Relaxed structures from a DFT study of the fcc Rh(111) / 7 atomic planes of N-terminated rock-salt TiN(111) / fcc Rh(111) junction

They can include metastable forms and reference structures, such as a clean host or a free molecule. Learned potentials proposed many of the starting structures, and made any amorphous part.

The stack (N28Rh90Ti21), relaxed in r2SCAN under constraints:
139
Lattice="8.0143 0 0 -4.0072 6.9406 0 0 0 42" pbc="T T F"
Rh 0 1.542 6.5
Rh 2.671 1.542 6.5
Rh 5.343 1.542 6.5
Rh -1.336 3.856 6.5
Rh 1.336 3.856 6.5
Rh 4.007 3.856 6.5
Rh -2.671 6.169 6.5
Rh 0 6.169 6.5
Rh 2.671 6.169 6.5
Rh 1.336 0.771 8.702
Rh 4.007 0.771 8.702
Rh 6.679 0.771 8.702
Rh 0 3.085 8.702
Rh 2.671 3.085 8.702
Rh 5.343 3.085 8.702
Rh -1.336 5.398 8.702
Rh 1.336 5.398 8.702
Rh 4.007 5.398 8.702
Rh 8.01 0.003 10.879
Rh -1.335 2.312 10.878
Rh 1.337 2.316 10.887
Rh 4.009 2.304 10.887
Rh 0.005 4.634 10.88
Rh 2.675 4.628 10.876
Rh 5.341 4.627 10.879
Rh -1.341 6.939 10.881
Rh 1.334 6.939 10.876
Rh -0.006 1.518 13.093
Rh 5.333 1.548 13.084
Rh 2.692 1.551 13.106
Rh -1.34 3.849 13.075
Rh 1.32 3.848 13.072
Rh 4.006 3.879 13.083
Rh -2.654 6.174 13.08
Rh 0.019 6.165 13.098
Rh 2.673 6.168 13.075
Rh 1.39 0.789 15.294
Rh 6.626 0.772 15.255
Rh -0.044 3.023 15.286
Rh 2.649 3.128 15.285
Rh 5.301 3.117 15.266
Rh 1.354 5.335 15.277
Rh -1.299 5.37 15.252
Rh 4.057 5.478 15.288
Rh 4 0.778 15.362
N 5.409 0.32 17.044
N 2.004 4.229 17.045
N 2.551 1.256 17.053
N -0.265 2.292 17.155
N 4.856 3.242 17.199
N -0.906 5.269 17.2
N 4.287 6.219 17.157
Ti 6.029 1.94 18.036
Ti 0.278 3.945 18.034
Ti 2.549 5.902 17.983
Ti 0.854 0.937 18.091
Ti 3.126 2.915 18.092
Ti -2.603 4.897 18.074
Ti -0.311 6.915 18.09
N 7.134 0.619 19.388
N 4.273 1.608 19.401
N 1.421 2.603 19.403
N -1.445 3.594 19.428
N 3.701 4.587 19.409
N 0.858 5.573 19.384
N -2.013 6.568 19.419
Ti 5.429 0.296 20.568
Ti 2.555 1.27 20.6
Ti -0.294 2.286 20.585
Ti 4.843 3.246 20.619
Ti 1.998 4.259 20.569
Ti -0.873 5.238 20.609
Ti 4.278 6.239 20.6
N 0.84 0.949 21.781
N 6.006 1.947 21.786
N 3.135 2.926 21.782
N 0.272 3.924 21.777
N -2.593 4.913 21.8
N 2.564 5.906 21.76
N -0.303 6.902 21.773
Ti 7.142 0.645 23.134
Ti 4.247 1.605 23.126
Ti 1.414 2.598 23.075
Ti 0.865 5.561 23.123
Ti -1.996 6.565 23.142
Ti -1.456 3.578 23.176
Ti 3.716 4.61 23.166
N 5.413 0.284 23.981
N 2.005 4.246 24.032
N -0.831 5.23 24.037
N 4.279 6.281 24.047
N 2.541 1.278 24.108
N -0.275 2.283 24.112
N 4.813 3.247 24.089
Rh 7.965 0.072 25.915
Rh 2.602 0.233 25.895
Rh -1.314 2.467 25.891
Rh 4.044 2.498 25.872
Rh 2.558 4.734 25.906
Rh -0.125 4.862 25.913
Rh 5.307 0.164 25.959
Rh 1.261 2.468 25.965
Rh -2.742 4.766 26.016
Rh 1.265 0.926 28.137
Rh 3.959 0.936 28.119
Rh 6.632 0.923 28.123
Rh 2.62 3.219 28.115
Rh 5.308 3.225 28.123
Rh -0.045 3.261 28.123
Rh 3.93 5.539 28.136
Rh -1.404 5.585 28.123
Rh 1.273 5.557 28.122
Rh -0.055 1.694 30.33
Rh 2.615 1.701 30.329
Rh 5.282 1.701 30.327
Rh -1.397 4.005 30.332
Rh 1.273 4.006 30.324
Rh 3.946 4.013 30.335
Rh -2.721 6.323 30.336
Rh -0.059 6.321 30.327
Rh 2.617 6.323 30.326
Rh -0.058 0.153 32.508
Rh 2.613 0.153 32.508
Rh 5.285 0.153 32.508
Rh -1.394 2.467 32.508
Rh 1.278 2.467 32.508
Rh 3.949 2.467 32.508
Rh -2.729 4.78 32.508
Rh -0.058 4.78 32.508
Rh 2.613 4.78 32.508
Rh 1.278 0.925 34.71
Rh 3.949 0.925 34.71
Rh 6.621 0.925 34.71
Rh -0.058 3.238 34.71
Rh 2.613 3.238 34.71
Rh 5.285 3.238 34.71
Rh -1.394 5.552 34.71
Rh 1.278 5.552 34.71
Rh 3.949 5.552 34.71

The stack (N28Rh90Ti21), relaxed in r2SCAN under constraints:
139
Lattice="8.0143 0 0 -4.0072 6.9406 0 0 0 42" pbc="T T F"
Rh 0 1.542 6.5
Rh 2.671 1.542 6.5
Rh 5.343 1.542 6.5
Rh -1.336 3.856 6.5
Rh 1.336 3.856 6.5
Rh 4.007 3.856 6.5
Rh -2.671 6.169 6.5
Rh 0 6.169 6.5
Rh 2.671 6.169 6.5
Rh 1.336 0.771 8.702
Rh 4.007 0.771 8.702
Rh 6.679 0.771 8.702
Rh 0 3.085 8.702
Rh 2.671 3.085 8.702
Rh 5.343 3.085 8.702
Rh -1.336 5.398 8.702
Rh 1.336 5.398 8.702
Rh 4.007 5.398 8.702
Rh 2.672 0.001 10.877
Rh 5.342 0.001 10.877
Rh 8.008 0 10.885
Rh 1.335 2.307 10.883
Rh 4.007 2.313 10.877
Rh 6.672 2.317 10.883
Rh -2.669 4.633 10.884
Rh 0.007 4.631 10.882
Rh 2.675 4.622 10.885
Rh 0.027 1.536 13.087
Rh 5.354 1.533 13.079
Rh 2.675 1.559 13.08
Rh -1.356 3.836 13.089
Rh 1.328 3.885 13.09
Rh 3.987 3.859 13.097
Rh -2.663 6.153 13.096
Rh -0.016 6.166 13.078
Rh 2.682 6.188 13.097
Rh 4.008 0.77 15.184
Rh -0.001 3.084 15.219
Rh 1.416 0.72 15.307
Rh 6.751 0.823 15.339
Rh 5.256 3.045 15.309
Rh 2.59 3.126 15.34
Rh -1.331 5.31 15.336
Rh 4.006 5.399 15.263
Rh 1.339 5.492 15.31
N 2.245 0.477 17.162
N -0.601 1.478 17.157
N 4.604 2.465 17.162
N 1.702 3.4 17.162
N -1.121 4.428 17.164
N 3.999 5.406 17.246
N 1.138 6.363 17.157
Ti 0.538 0.141 18.074
Ti 5.711 1.104 18.058
Ti 2.872 2.114 18.076
Ti -0.002 3.103 18.147
Ti 5.175 4.102 18.103
Ti 2.275 5.057 18.099
Ti -0.594 6.086 18.072
N 4 0.787 19.429
N 2.85 6.737 19.449
N 1.137 1.774 19.45
N 6.283 2.776 19.452
N 3.423 3.756 19.461
N 0.568 4.752 19.451
N -2.294 5.742 19.453
Ti 2.249 0.45 20.612
Ti -0.595 1.448 20.615
Ti 4.564 2.439 20.638
Ti 1.131 6.411 20.616
Ti 1.725 3.437 20.662
Ti -1.129 4.42 20.655
Ti 4.009 5.409 20.661
N 0.557 0.134 21.824
N 5.727 1.114 21.814
N 2.854 2.112 21.822
N -0.013 3.096 21.824
N 5.135 4.098 21.843
N 2.286 5.07 21.842
N -0.582 6.076 21.799
Ti 1.115 1.784 23.114
Ti 6.277 2.742 23.149
Ti 2.869 6.759 23.129
Ti 3.964 0.78 23.157
Ti 0.587 4.761 23.198
Ti -2.281 5.717 23.198
Ti 3.418 3.772 23.263
N 2.256 0.445 24.048
N 1.139 6.442 24.027
N 4.556 2.402 24.086
N -1.118 4.396 24.063
N -0.583 1.455 24.204
N 1.68 3.408 24.16
N 4.021 5.456 24.169
Rh 0.954 2.132 25.944
Rh 3.714 2.121 25.928
Rh 6.325 2.109 25.929
Rh 2.23 4.363 25.933
Rh 3.582 6.687 25.876
Rh -0.467 4.447 25.961
Rh 4.911 4.483 25.981
Rh 0.939 6.708 25.985
Rh -1.728 6.802 25.957
Rh 0.921 0.588 28.137
Rh 6.283 0.57 28.142
Rh 2.279 2.867 28.137
Rh 4.97 2.898 28.129
Rh 3.584 5.208 28.134
Rh 3.615 0.581 28.15
Rh -0.397 2.895 28.16
Rh -1.741 5.222 28.156
Rh 0.928 5.196 28.153
Rh 2.268 1.356 30.345
Rh -0.404 5.973 30.349
Rh 2.279 5.975 30.348
Rh -0.399 1.346 30.352
Rh 4.941 1.349 30.35
Rh -1.745 3.655 30.352
Rh 0.93 3.662 30.352
Rh 3.602 3.665 30.351
Rh -3.071 5.976 30.354
Rh 0.934 2.119 32.53
Rh 3.605 2.119 32.53
Rh 6.276 2.119 32.53
Rh -0.402 4.432 32.53
Rh 2.269 4.432 32.53
Rh 4.941 4.432 32.53
Rh -1.738 6.746 32.53
Rh 0.934 6.746 32.53
Rh 3.605 6.746 32.53
Rh 0.934 0.576 34.731
Rh 3.605 0.576 34.731
Rh 6.276 0.576 34.731
Rh -0.402 2.89 34.731
Rh 2.269 2.89 34.731
Rh 4.941 2.89 34.731
Rh -1.738 5.203 34.731
Rh 0.934 5.203 34.731
Rh 3.605 5.203 34.731

The stack (N28Rh90Ti21), relaxed in r2SCAN under constraints:
139
Lattice="8.0143 0 0 -4.0072 6.9406 0 0 0 42" pbc="T T F"
Rh 0 1.542 6.5
Rh 2.671 1.542 6.5
Rh 5.343 1.542 6.5
Rh -1.336 3.856 6.5
Rh 1.336 3.856 6.5
Rh 4.007 3.856 6.5
Rh -2.671 6.169 6.5
Rh 0 6.169 6.5
Rh 2.671 6.169 6.5
Rh 1.336 0.771 8.702
Rh 4.007 0.771 8.702
Rh 6.679 0.771 8.702
Rh 0 3.085 8.702
Rh 2.671 3.085 8.702
Rh 5.343 3.085 8.702
Rh -1.336 5.398 8.702
Rh 1.336 5.398 8.702
Rh 4.007 5.398 8.702
Rh 2.673 0.007 10.885
Rh 5.349 0.005 10.882
Rh -1.337 2.317 10.877
Rh 1.329 2.315 10.885
Rh 4.007 2.316 10.877
Rh -2.672 4.628 10.877
Rh -0.007 4.632 10.882
Rh 2.67 4.623 10.883
Rh -4.005 6.938 10.885
Rh 2.68 1.53 13.096
Rh 5.326 1.542 13.076
Rh 0.01 1.565 13.097
Rh -1.326 3.85 13.079
Rh 1.362 3.853 13.088
Rh 4.01 3.876 13.08
Rh -2.691 6.177 13.096
Rh -0.021 6.153 13.089
Rh 2.661 6.203 13.092
Rh 5.339 3.089 15.182
Rh 1.334 5.4 15.222
Rh 4.014 0.69 15.334
Rh 1.337 0.781 15.263
Rh 6.684 0.872 15.308
Rh 2.75 3.043 15.31
Rh 0.073 3.144 15.344
Rh -1.424 5.364 15.305
Rh 3.926 5.447 15.339
N 6.497 1.771 17.148
N 1.341 0.823 17.245
N 3.592 2.829 17.163
N 0.754 3.825 17.154
N -2.058 4.812 17.168
N 3.049 5.741 17.164
N 0.228 6.777 17.169
Ti 7.628 0.457 18.081
Ti 4.761 1.502 18.05
Ti 1.895 2.49 18.101
Ti -0.944 3.449 18.055
Ti 4.224 4.467 18.081
Ti -1.495 6.452 18.095
Ti 1.339 5.448 18.163
N 5.924 0.158 19.449
N 0.2 2.152 19.45
N 5.348 3.139 19.43
N 3.064 1.155 19.451
N 2.484 4.127 19.463
N -0.373 5.122 19.451
N -3.241 6.107 19.452
Ti 1.318 0.811 20.637
Ti 6.493 1.809 20.582
Ti 3.607 2.808 20.646
Ti -2.06 4.785 20.617
Ti 0.203 6.813 20.64
Ti 0.765 3.817 20.668
Ti 3.079 5.757 20.671
N 7.637 0.507 21.819
N 4.791 1.488 21.817
N 1.925 2.482 21.843
N -0.959 3.46 21.813
N 4.194 4.462 21.843
N 1.347 5.446 21.838
N -1.521 6.445 21.8
Ti 5.95 0.183 23.119
Ti 0.172 2.165 23.121
Ti 5.358 3.115 23.102
Ti 3.025 1.162 23.191
Ti -0.355 5.157 23.185
Ti -3.226 6.085 23.192
Ti 2.493 4.131 23.286
N 1.302 0.811 24.046
N -2.057 4.766 24.033
N 0.205 6.816 24.037
N 0.733 3.808 24.118
N 6.498 1.821 24.221
N 3.663 2.768 24.16
N 3.074 5.825 24.157
Rh 6.442 0.197 25.914
Rh -0.23 2.515 25.918
Rh 2.518 2.535 25.943
Rh 5.099 2.564 25.87
Rh 1.058 4.766 25.922
Rh 3.74 4.919 25.934
Rh 3.808 0.181 25.963
Rh 1.143 0.266 25.961
Rh -1.611 4.859 25.97
Rh -0.227 0.995 28.142
Rh 2.46 0.992 28.145
Rh 5.13 0.995 28.129
Rh -1.567 3.303 28.133
Rh 1.108 3.278 28.118
Rh 3.803 3.32 28.119
Rh -2.9 5.63 28.146
Rh -0.228 5.611 28.143
Rh 2.422 5.626 28.124
Rh 1.113 1.774 30.339
Rh 3.786 1.762 30.341
Rh 6.457 1.764 30.341
Rh -0.222 4.078 30.341
Rh 2.452 4.078 30.34
Rh 5.115 4.069 30.336
Rh -1.556 6.391 30.339
Rh 1.125 6.389 30.336
Rh 3.788 6.393 30.342
Rh 1.118 0.222 32.519
Rh 3.79 0.222 32.519
Rh 6.461 0.222 32.519
Rh -0.218 2.536 32.519
Rh 2.454 2.536 32.519
Rh 5.125 2.536 32.519
Rh -1.553 4.849 32.519
Rh 1.118 4.849 32.519
Rh 3.79 4.849 32.519
Rh -0.218 0.993 34.72
Rh 2.454 0.993 34.72
Rh 5.125 0.993 34.72
Rh -1.553 3.307 34.72
Rh 1.118 3.307 34.72
Rh 3.79 3.307 34.72
Rh -2.889 5.62 34.72
Rh -0.218 5.62 34.72
Rh 2.454 5.62 34.72

The stack (N28Rh90Ti21), relaxed in r2SCAN under constraints:
139
Lattice="8.0143 0 0 -4.0072 6.9406 0 0 0 42" pbc="T T F"
Rh 0 1.542 6.5
Rh 2.671 1.542 6.5
Rh 5.343 1.542 6.5
Rh -1.336 3.856 6.5
Rh 1.336 3.856 6.5
Rh 4.007 3.856 6.5
Rh -2.671 6.169 6.5
Rh 0 6.169 6.5
Rh 2.671 6.169 6.5
Rh 1.336 0.771 8.702
Rh 4.007 0.771 8.702
Rh 6.679 0.771 8.702
Rh 0 3.085 8.702
Rh 2.671 3.085 8.702
Rh 5.343 3.085 8.702
Rh -1.336 5.398 8.702
Rh 1.336 5.398 8.702
Rh 4.007 5.398 8.702
Rh 5.338 0.005 10.875
Rh -1.329 2.314 10.875
Rh 1.334 2.31 10.883
Rh 4.011 2.314 10.883
Rh -2.667 4.625 10.883
Rh 0.001 4.631 10.882
Rh 2.67 4.63 10.883
Rh -1.34 6.939 10.883
Rh 4.004 6.935 10.876
Rh 2.662 1.543 13.091
Rh 5.318 1.523 13.079
Rh -0.004 1.574 13.08
Rh 4.011 3.849 13.091
Rh -1.358 3.856 13.084
Rh 1.341 3.864 13.091
Rh -2.661 6.188 13.086
Rh 0.01 6.152 13.084
Rh 2.699 6.159 13.077
Rh 6.679 0.77 15.178
Rh -1.335 5.397 15.228
Rh 3.948 0.712 15.323
Rh 1.256 0.835 15.31
Rh 5.328 2.985 15.307
Rh 2.671 3.085 15.253
Rh -0.024 3.166 15.324
Rh 1.428 5.436 15.309
Rh 4.087 5.378 15.323
N 3.246 0.097 17.141
N -0.224 4.084 17.14
N 4.964 5.095 17.144
N 0.414 1.086 17.161
N 5.523 2.148 17.165
N 2.663 3.091 17.237
N 2.049 6.042 17.163
Ti 4.947 0.475 18.049
Ti -0.748 2.422 18.048
Ti 3.786 6.381 18.047
Ti 2.112 1.418 18.09
Ti 4.386 3.452 18.088
Ti 1.488 4.405 18.088
Ti -1.345 5.406 18.167
N 6.67 0.778 19.421
N 3.804 1.763 19.446
N 0.94 2.768 19.445
N -1.917 3.757 19.443
N 3.242 4.746 19.446
N 0.368 5.734 19.443
N -2.486 6.725 19.442
Ti 0.388 1.085 20.597
Ti 5.536 2.127 20.598
Ti 2.662 3.092 20.629
Ti 2.061 6.064 20.598
Ti 3.262 0.12 20.654
Ti -0.211 4.059 20.654
Ti 4.937 5.097 20.654
N 4.955 0.45 21.808
N 2.085 1.438 21.808
N -0.772 2.427 21.808
N 4.383 3.419 21.808
N 1.519 4.419 21.81
N -1.346 5.405 21.831
N 3.803 6.398 21.808
Ti 6.669 0.778 23.088
Ti 3.836 1.78 23.17
Ti 0.938 2.731 23.169
Ti -1.935 3.765 23.204
Ti 3.213 4.765 23.17
Ti 0.373 5.715 23.201
Ti -2.471 6.737 23.199
N 2.661 3.092 24.015
N 3.273 0.141 24.096
N 0.361 1.077 24.097
N 5.557 2.106 24.095
N -0.198 4.039 24.103
N 4.913 5.097 24.102
N 2.069 6.094 24.103
Rh 1.238 0.802 25.922
Rh 5.333 2.984 25.923
Rh 1.393 5.439 25.918
Rh 3.904 0.718 25.955
Rh 6.66 0.758 26.037
Rh 2.655 3.076 25.998
Rh -0.012 3.17 25.952
Rh 4.069 5.338 25.953
Rh -1.355 5.387 26.08
Rh 2.634 1.534 28.163
Rh 5.305 1.512 28.17
Rh -0.027 1.561 28.169
Rh -1.369 3.841 28.182
Rh 3.998 3.828 28.162
Rh 1.329 3.864 28.162
Rh -0.007 6.149 28.181
Rh -2.686 6.175 28.181
Rh 2.68 6.152 28.17
Rh 1.321 2.298 30.373
Rh 3.992 2.308 30.373
Rh 6.667 2.307 30.375
Rh -0.018 4.618 30.381
Rh 2.648 4.616 30.372
Rh 5.326 4.617 30.38
Rh -1.354 6.929 30.381
Rh 1.312 6.934 30.375
Rh 3.989 6.924 30.375
Rh 1.318 0.761 32.554
Rh 3.99 0.761 32.554
Rh 6.661 0.761 32.554
Rh -0.017 3.075 32.554
Rh 2.654 3.075 32.554
Rh 5.326 3.075 32.554
Rh -1.353 5.388 32.554
Rh 1.318 5.388 32.554
Rh 3.99 5.388 32.554
Rh -0.017 1.532 34.756
Rh 2.654 1.532 34.756
Rh 5.326 1.532 34.756
Rh -1.353 3.846 34.756
Rh 1.318 3.846 34.756
Rh 3.99 3.846 34.756
Rh -2.689 6.16 34.756
Rh -0.017 6.16 34.756
Rh 2.654 6.16 34.756

The stack (N28Rh89Ti21), relaxed in r2SCAN under constraints:
138
Lattice="8.0143 0 0 -4.0072 6.9406 0 0 0 42" pbc="T T F"
Rh 0 1.542 6.5
Rh 2.671 1.542 6.5
Rh 5.343 1.542 6.5
Rh -1.336 3.856 6.5
Rh 1.336 3.856 6.5
Rh 4.007 3.856 6.5
Rh -2.671 6.169 6.5
Rh 0 6.169 6.5
Rh 2.671 6.169 6.5
Rh 1.336 0.771 8.702
Rh 4.007 0.771 8.702
Rh 6.679 0.771 8.702
Rh 0 3.085 8.702
Rh 2.671 3.085 8.702
Rh 5.343 3.085 8.702
Rh -1.336 5.398 8.702
Rh 1.336 5.398 8.702
Rh 4.007 5.398 8.702
Rh 2.676 0.003 10.879
Rh 5.346 0.003 10.878
Rh 1.331 2.315 10.88
Rh 4.009 2.317 10.879
Rh 6.674 2.313 10.879
Rh -2.668 4.624 10.879
Rh -0.004 4.628 10.877
Rh 2.674 4.624 10.877
Rh 4.008 6.935 10.879
Rh 2.695 1.533 13.085
Rh 0.001 1.57 13.086
Rh 5.324 1.571 13.102
Rh -1.348 3.829 13.103
Rh 1.382 3.858 13.082
Rh 4.04 3.862 13.105
Rh -0.02 6.131 13.084
Rh -2.692 6.159 13.085
Rh 2.649 6.21 13.086
Rh 1.337 0.773 15.233
Rh 6.645 0.949 15.243
Rh 2.844 3.025 15.243
Rh -1.473 5.284 15.242
Rh 1.334 5.395 15.21
Rh 3.992 0.664 15.29
Rh 0.101 3.124 15.293
Rh 3.922 5.469 15.296
N 6.501 1.763 17.092
N 3.608 2.787 17.098
N 0.751 3.803 17.099
N -2.082 4.778 17.1
N 3.047 5.717 17.11
N 0.231 6.746 17.11
N 1.341 0.791 17.202
Ti 7.621 0.44 18.03
Ti 4.773 1.478 17.997
Ti 1.899 2.468 18.022
Ti -0.963 3.429 17.991
Ti 4.224 4.422 18.02
Ti -1.493 6.414 18.035
Ti 1.346 5.422 18.104
N 5.928 0.133 19.394
N 3.066 1.126 19.398
N 0.192 2.122 19.394
N 5.348 3.109 19.376
N 2.487 4.092 19.397
N -0.382 5.099 19.395
N -3.242 6.076 19.404
Ti 6.488 1.792 20.548
Ti 1.336 0.779 20.57
Ti 3.601 2.778 20.574
Ti 0.762 3.767 20.572
Ti -2.077 4.758 20.582
Ti 3.074 5.752 20.609
Ti 0.21 6.756 20.585
N 4.781 1.459 21.748
N 7.638 0.468 21.763
N 1.914 2.448 21.76
N -0.946 3.443 21.764
N 4.208 4.431 21.78
N 1.337 5.41 21.766
N -1.529 6.415 21.763
Ti 5.933 0.168 23.119
Ti 3.041 1.113 23.12
Ti 0.204 2.122 23.051
Ti 5.326 3.1 23.127
Ti 2.47 4.121 23.137
Ti -0.361 5.069 23.113
Ti -3.221 6.073 23.169
N 6.497 1.814 24.035
N 3.594 2.756 24.015
N 3.049 5.796 24.041
N 0.207 6.741 23.967
N 1.329 0.802 24.05
N 0.776 3.743 24.114
N -2.064 4.734 24.072
Rh 3.099 2.235 25.908
Rh 5.76 2.164 25.888
Rh 1.641 4.456 25.876
Rh -1.062 4.563 25.871
Rh 2.987 6.72 25.88
Rh 0.332 6.822 25.945
Rh -2.357 6.906 25.879
Rh 0.355 2.208 25.954
Rh 4.378 4.514 26.003
Rh 5.691 0.647 28.106
Rh 0.322 0.662 28.099
Rh 3.021 0.663 28.109
Rh -0.978 2.984 28.114
Rh 1.694 2.956 28.12
Rh 4.381 2.961 28.122
Rh -2.321 5.311 28.117
Rh 0.337 5.28 28.107
Rh 3 5.259 28.104
Rh 1.686 1.43 30.313
Rh 4.356 1.428 30.314
Rh 7.035 1.424 30.313
Rh 0.345 3.74 30.317
Rh 3.016 3.747 30.32
Rh 5.69 3.735 30.321
Rh -0.989 6.048 30.313
Rh 1.69 6.054 30.314
Rh 4.361 6.054 30.32
Rh 0.349 2.197 32.495
Rh 3.021 2.197 32.495
Rh 5.692 2.197 32.495
Rh -0.986 4.511 32.495
Rh 1.685 4.511 32.495
Rh 4.357 4.511 32.495
Rh -2.322 6.824 32.495
Rh 0.349 6.824 32.495
Rh 3.021 6.824 32.495
Rh 0.349 0.655 34.697
Rh 3.021 0.655 34.697
Rh 5.692 0.655 34.697
Rh -0.986 2.969 34.697
Rh 1.685 2.969 34.697
Rh 4.357 2.969 34.697
Rh -2.322 5.282 34.697
Rh 0.349 5.282 34.697
Rh 3.021 5.282 34.697

The stack (N28Rh89Ti21), relaxed in r2SCAN under constraints:
138
Lattice="8.0143 0 0 -4.0072 6.9406 0 0 0 42" pbc="T T F"
Rh 0 1.542 6.5
Rh 2.671 1.542 6.5
Rh 5.343 1.542 6.5
Rh -1.336 3.856 6.5
Rh 1.336 3.856 6.5
Rh 4.007 3.856 6.5
Rh -2.671 6.169 6.5
Rh 0 6.169 6.5
Rh 2.671 6.169 6.5
Rh 1.336 0.771 8.702
Rh 4.007 0.771 8.702
Rh 6.679 0.771 8.702
Rh 0 3.085 8.702
Rh 2.671 3.085 8.702
Rh 5.343 3.085 8.702
Rh -1.336 5.398 8.702
Rh 1.336 5.398 8.702
Rh 4.007 5.398 8.702
Rh 0.003 0.002 10.877
Rh 5.348 0.002 10.879
Rh -1.334 2.317 10.879
Rh 1.332 2.312 10.879
Rh 4.003 2.315 10.879
Rh -2.669 4.624 10.876
Rh 0.004 4.623 10.879
Rh 2.668 4.627 10.877
Rh -1.334 6.935 10.879
Rh 5.366 1.53 13.084
Rh -0.02 1.57 13.101
Rh 2.673 1.57 13.085
Rh 1.325 3.827 13.103
Rh -1.302 3.861 13.104
Rh 4.055 3.859 13.081
Rh 2.651 6.129 13.085
Rh -2.694 6.21 13.083
Rh -0.021 6.157 13.086
Rh 4.005 0.771 15.233
Rh 1.3 0.955 15.24
Rh 5.513 3.023 15.238
Rh 1.196 5.278 15.243
Rh 4.011 5.401 15.21
Rh 6.658 0.658 15.294
Rh 2.778 3.127 15.292
Rh -1.422 5.468 15.295
N 1.135 1.732 17.097
N 6.256 2.757 17.098
N 3.399 3.771 17.112
N 0.575 4.753 17.094
N -2.324 5.692 17.103
N 2.883 6.719 17.109
N 3.993 0.767 17.201
Ti 2.262 0.411 18.033
Ti -0.594 1.449 17.996
Ti 4.549 2.443 18.033
Ti 1.686 3.394 17.991
Ti -1.138 4.399 17.993
Ti 1.158 6.387 18.034
Ti 3.993 5.395 18.118
N 0.562 0.104 19.396
N 5.713 1.097 19.399
N 2.844 2.093 19.398
N -0.016 3.081 19.374
N 5.132 4.068 19.397
N 2.273 5.069 19.396
N -0.592 6.051 19.397
Ti 1.123 1.733 20.549
Ti 0.581 4.74 20.549
Ti 3.991 0.766 20.573
Ti 6.261 2.768 20.55
Ti 3.389 3.737 20.604
Ti -2.288 5.702 20.604
Ti 2.856 6.743 20.605
N 2.27 0.439 21.759
N -0.589 1.432 21.759
N 4.567 2.422 21.759
N 1.698 3.409 21.758
N -1.158 4.401 21.758
N 3.991 5.394 21.782
N 1.128 6.381 21.759
Ti -0.017 3.08 23.041
Ti 5.714 1.127 23.121
Ti 2.817 2.08 23.119
Ti -0.566 6.035 23.121
Ti 0.573 0.094 23.151
Ti 5.116 4.063 23.152
Ti 2.275 5.085 23.152
N 3.99 0.767 23.966
N 6.293 2.782 24.049
N 0.577 4.706 24.047
N 1.095 1.753 24.05
N 3.38 3.718 24.052
N -2.266 5.703 24.051
N 2.844 6.762 24.05
Rh 6.655 0.667 25.905
Rh 3.988 0.762 25.949
Rh 1.311 0.851 25.871
Rh 5.405 3.035 25.872
Rh 2.737 3.118 25.903
Rh 1.241 5.339 25.871
Rh -1.434 5.441 25.904
Rh -0.019 3.075 25.987
Rh 3.987 5.388 26.03
Rh 2.643 0.009 28.113
Rh 1.336 2.325 28.12
Rh 4.008 2.303 28.113
Rh 6.668 2.276 28.121
Rh -0.047 4.624 28.121
Rh 2.64 4.628 28.132
Rh 5.321 4.602 28.131
Rh 1.305 6.913 28.113
Rh 4.003 6.935 28.132
Rh -0.025 1.531 30.326
Rh 2.649 1.529 30.323
Rh 5.321 1.539 30.323
Rh 1.323 3.844 30.326
Rh 3.988 3.848 30.331
Rh -1.354 3.854 30.326
Rh -2.692 6.16 30.331
Rh -0.014 6.161 30.323
Rh 2.653 6.16 30.331
Rh 1.316 0.764 32.506
Rh 3.988 0.764 32.506
Rh 6.659 0.764 32.506
Rh -0.019 3.077 32.506
Rh 2.652 3.077 32.506
Rh 5.324 3.077 32.506
Rh -1.355 5.391 32.506
Rh 1.316 5.391 32.506
Rh 3.988 5.391 32.506
Rh 1.316 2.306 34.707
Rh 3.988 2.306 34.707
Rh 6.659 2.306 34.707
Rh -0.019 4.619 34.707
Rh 2.652 4.619 34.707
Rh 5.324 4.619 34.707
Rh -1.355 6.933 34.707
Rh 1.316 6.933 34.707
Rh 3.988 6.933 34.707
